Relaxed structures: R-3m GaGeTe(0001) on P-421m BaSe3(100)

2 cells of GaGeTe(0001) on 1 of BaSe3(100), with [1-210] along [001]; the film is strained by +4.3% and +4.1% in the plane and −2.3% along its normal. The learned potential PET-MAD placed the film on the substrate, for up to three pairs of terminations. DFT then relaxed up to 6 Å on each side of the interface, with the rest of the substrate held and the rest of the film rigid, and the same atoms of each slab alone.

The strained slab of R-3m GaGeTe(0001) alone (8 Ga, 8 Ge and 8 Te atoms), relaxed in r2SCAN+rVV10:
24
Lattice="4.2286 0 0 0 7.3075 0 0 0 33.6" pbc="T T F"
Te 1.616 2.773 7.088
Te 3.729 6.427 7.088
Ga 1.615 0.337 8.259
Ga 3.73 3.991 8.26
Ge 1.613 0.334 10.692
Ge 3.727 3.988 10.692
Ge 3.727 1.55 11.431
Ge 1.612 5.204 11.431
Ga 3.726 1.553 13.867
Ga 1.612 5.207 13.867
Te 1.609 2.772 15.05
Te 3.723 6.426 15.05
Te 3.727 1.558 18.553
Te 1.613 5.211 18.553
Ga 1.612 2.775 19.736
Ga 3.727 6.428 19.736
Ge 1.612 2.77 22.169
Ge 3.727 6.424 22.169
Ge 1.613 0.333 22.908
Ge 3.727 3.987 22.908
Ga 1.615 0.335 25.341
Ga 3.729 3.989 25.341
Te 3.728 1.553 26.512
Te 1.614 5.207 26.512
